Relaxed point defects in C8GeSi7 (R3m)

Each is one defect in a periodic cell, named by the atoms that it adds and removes. Nearby atoms may have rearranged, and its site needn't be the most stable one. Unless it was free, the lattice is the bulk crystal's, which may come from another functional.

One Si vacancy (C72Ge9Si62, net moment 0.5 μB), relaxed in r2SCAN:
143
Lattice="4.641 8.0384 0 -9.2819 0 0 1.547 0.8932 20.5681" pbc="T T T"
C -9.279 0.002 0.013
C -3.102 0.004 0.009
C -4.64 2.68 0.011
C -1.548 2.678 0.007
C 1.544 2.679 0.011
C -6.189 5.35 0.009
C -3.095 5.359 0.007
C -0.001 5.359 0.007
C -1.549 8.036 0.011
Ge -6.188 1.786 0.737
Ge -3.092 1.787 0.746
Ge -0.004 1.786 0.747
Ge -4.639 4.468 0.746
Ge -1.548 4.465 0.74
Ge 1.545 4.466 0.743
Ge -3.096 7.142 0.747
Ge -0.001 7.143 0.743
Ge 3.089 7.143 0.712
Si -6.187 1.787 3.153
Si -3.086 1.762 3.159
Si -0.006 1.762 3.16
Si -4.658 4.485 3.159
Si -1.548 4.465 3.157
Si 1.567 4.475 3.155
Si -3.118 7.153 3.16
Si 0.018 7.158 3.155
C -7.729 0.897 3.812
C -4.644 0.897 3.812
C -6.186 3.568 3.812
C -3.096 3.572 3.816
C 0.002 3.573 3.817
C -1.545 6.253 3.817
C -1.546 1.094 3.911
C 1.363 6.146 3.914
C -4.466 6.152 3.911
C -7.732 0.895 5.433
C -4.644 0.896 5.433
C -1.546 0.885 5.404
C -6.187 3.568 5.433
C -3.098 3.57 5.419
C 0.006 3.57 5.419
C -4.648 6.257 5.404
C -1.546 6.259 5.419
C 1.558 6.258 5.397
Si -4.643 2.678 6.083
Si -1.546 2.691 6.089
Si 1.551 2.677 6.083
Si -3.084 5.354 6.089
Si -0.013 5.352 6.09
Si 3.097 5.353 6.066
Si -1.547 8.043 6.083
Si 1.543 8.044 6.066
Si 4.644 8.04 6.067
C -4.639 2.681 7.973
C -1.546 2.686 7.976
C 1.547 2.681 7.973
C -3.088 5.356 7.976
C -0.003 5.357 7.975
C 3.095 5.36 7.962
C -1.546 8.038 7.973
C 1.548 8.039 7.962
C 4.642 8.039 7.963
Si -7.735 0.893 8.601
Si -4.639 0.893 8.601
Si -1.546 0.892 8.597
Si -6.187 3.574 8.601
Si -3.093 3.573 8.608
Si 0.001 3.573 8.608
Si -4.641 6.253 8.597
Si -1.546 6.253 8.608
Si 1.55 6.254 8.597
C -7.735 0.893 10.494
C -4.64 0.893 10.494
C -1.547 0.893 10.491
C -6.188 3.573 10.494
C -3.095 3.572 10.499
C 0.001 3.573 10.498
C -4.641 6.252 10.491
C -1.546 6.253 10.498
C 1.548 6.252 10.491
Si -4.641 2.679 11.127
Si -1.547 2.679 11.127
Si 1.548 2.679 11.127
Si -3.094 5.359 11.127
Si 0.001 5.36 11.127
Si 3.094 5.359 11.125
Si -1.547 8.039 11.127
Si 1.547 8.039 11.125
Si 4.641 8.038 11.125
C -4.641 2.679 13.02
C -1.547 2.679 13.019
C 1.548 2.679 13.019
C -3.094 5.359 13.019
C 0 5.359 13.019
C 3.094 5.359 13.018
C -1.547 8.039 13.019
C 1.547 8.038 13.018
C 4.641 8.038 13.018
Si -1.547 0.893 13.65
Si -4.641 6.252 13.65
Si -7.735 0.893 13.65
Si -4.641 0.893 13.651
Si -6.188 3.573 13.651
Si -3.094 3.572 13.651
Si 0 3.572 13.65
Si -1.547 6.252 13.65
Si 1.547 6.252 13.65
C -7.735 0.893 15.543
C -4.641 0.893 15.544
C -1.547 0.893 15.543
C -6.188 3.572 15.544
C -3.094 3.572 15.544
C 0 3.572 15.543
C -4.641 6.252 15.543
C -1.547 6.252 15.543
C 1.547 6.252 15.543
Si -4.641 2.679 16.177
Si -1.547 2.679 16.175
Si 1.547 2.679 16.175
Si -3.094 5.359 16.175
Si 0 5.359 16.175
Si 3.094 5.359 16.175
Si -1.547 8.038 16.175
Si 1.547 8.038 16.175
Si 4.641 8.038 16.173
C -4.641 2.679 18.07
C -1.547 2.68 18.068
C 1.546 2.679 18.068
C -3.094 5.359 18.068
C 0 5.359 18.067
C 3.093 5.358 18.068
C -1.548 8.038 18.068
C 1.546 8.038 18.068
C 4.64 8.038 18.065
Si -7.736 0.892 18.694
Si -4.642 0.893 18.699
Si -1.548 0.893 18.692
Si -6.189 3.572 18.699
Si -3.094 3.573 18.7
Si -0.001 3.572 18.697
Si -4.642 6.251 18.692
Si -1.547 6.252 18.697
Si 1.546 6.252 18.696
